Relaxed point defects in FeCo (Pm-3m)

Each is one defect in a periodic cell, named by the atoms that it adds and removes. Nearby atoms may have rearranged, and its site needn't be the most stable one. Unless it was free, the lattice is the bulk crystal's, which may come from another functional.

One Fe vacancy (Co32Fe31, net moment 148 μB), relaxed in r2SCAN:
63
Lattice="5.6761 -5.6761 -5.6761 5.6761 5.6761 -5.6761 5.6761 5.6761 5.6761" pbc="T T T"
Fe 8.524 0 -8.524
Co 7.095 -1.416 -7.095
Co 7.095 1.416 -7.095
Co 9.934 1.419 -7.092
Fe 5.676 -2.869 -5.676
Fe 5.676 0 -5.676
Fe 8.514 0 -5.676
Fe 8.504 2.848 -5.676
Fe 11.352 2.838 -5.676
Fe 5.676 2.869 -5.676
Co 4.256 -4.256 -4.256
Co 4.257 -1.416 -4.257
Co 7.095 -1.416 -4.257
Co 4.257 1.416 -4.257
Co 7.095 1.416 -4.257
Co 9.934 1.419 -4.26
Co 4.256 4.256 -4.256
Co 7.096 4.256 -4.256
Co 9.936 4.257 -4.257
Co 12.768 4.257 -4.257
Fe 5.676 5.676 -2.869
Fe 2.838 -2.838 -2.838
Fe 5.676 -2.848 -2.848
Fe 2.828 0 -2.828
Fe 5.676 0 -2.838
Fe 8.524 0 -2.828
Fe 2.838 2.838 -2.838
Fe 5.676 2.848 -2.848
Fe 8.514 2.838 -2.838
Fe 11.352 2.828 -2.828
Fe 8.504 5.676 -2.848
Fe 11.352 5.676 -2.838
Co 1.42 -1.42 -1.42
Co 4.26 -1.419 -1.419
Co 7.092 -1.419 -1.419
Co 1.42 1.42 -1.42
Co 4.26 1.419 -1.419
Co 7.092 1.419 -1.419
Co 9.932 1.42 -1.42
Co 4.257 4.257 -1.416
Co 7.095 4.257 -1.416
Co 9.934 4.26 -1.419
Co 7.095 7.095 -1.416
Co 9.934 7.092 -1.419
Fe 2.807 0 0
Fe 5.676 0 0
Fe 8.545 0 0
Fe 2.828 2.828 0
Fe 5.676 2.838 0
Fe 8.524 2.828 0
Fe 5.676 5.676 0
Fe 8.514 5.676 0
Fe 8.524 8.524 0
Co 1.42 1.42 1.42
Co 4.26 1.419 1.419
Co 7.092 1.419 1.419
Co 4.257 4.257 1.416
Co 7.095 4.257 1.416
Co 7.095 7.095 1.416
Fe 2.838 2.838 2.838
Fe 5.676 2.848 2.848
Fe 5.676 5.676 2.869
Co 4.256 4.256 4.256

One Co vacancy (Co31Fe32, net moment 149.9 μB), relaxed in r2SCAN:
63
Lattice="5.6761 -5.6761 -5.6761 5.6761 5.6761 -5.6761 5.6761 5.6761 5.6761" pbc="T T T"
Fe 8.516 -0.004 -8.51
Co 7.095 -1.425 -7.089
Co 7.095 1.419 -7.095
Co 9.94 1.419 -7.102
Fe 8.518 -0.002 -5.68
Fe 8.518 2.84 -5.68
Fe 11.348 2.842 -5.678
Fe 5.719 -2.88 -5.634
Co 4.264 -1.425 -4.257
Co 7.095 -1.398 -4.257
Co 4.257 1.419 -4.257
Co 7.095 1.419 -4.257
Co 9.933 1.419 -4.257
Co 7.095 4.236 -4.257
Co 4.264 4.264 -4.257
Co 9.927 4.264 -4.257
Co 12.771 4.257 -4.257
Fe 5.719 -2.88 -2.88
Fe 5.719 5.719 -2.88
Fe 8.472 5.719 -2.88
Fe 2.84 -2.834 -2.834
Fe 2.842 -0.004 -2.836
Fe 5.672 -0.002 -2.834
Fe 8.518 -0.002 -2.834
Fe 2.842 2.842 -2.836
Fe 5.672 2.84 -2.834
Fe 8.518 2.84 -2.834
Fe 11.348 2.842 -2.836
Fe 11.35 5.672 -2.834
Co 1.419 -1.413 -1.413
Co 4.257 -1.419 -1.419
Co 7.095 -1.425 -1.425
Co 4.251 1.419 -1.413
Co 7.095 1.419 -1.419
Co 9.94 1.419 -1.413
Co 4.257 4.257 -1.419
Co 7.095 4.264 -1.425
Co 9.933 4.257 -1.419
Co 7.095 7.095 -1.398
Co 9.927 7.095 -1.425
Fe 0.042 0.042 0.042
Fe 2.796 0.042 0.042
Fe 5.674 -0.004 -0.004
Fe 8.516 -0.004 -0.004
Fe 2.796 2.796 0.042
Fe 5.674 2.842 -0.004
Fe 8.516 2.842 -0.004
Fe 5.672 5.672 -0.002
Fe 8.518 5.672 -0.002
Fe 11.348 5.674 -0.004
Fe 8.518 8.518 -0.002
Fe 11.348 8.516 -0.004
Co 4.278 1.419 1.419
Co 7.095 1.419 1.419
Co 9.912 1.419 1.419
Co 4.251 4.251 1.419
Co 7.095 4.257 1.419
Co 7.095 7.095 1.419
Fe 2.796 2.796 2.796
Fe 5.674 2.842 2.842
Fe 5.672 5.672 2.84
Co 7.095 7.095 4.236
Co 4.257 4.257 4.257
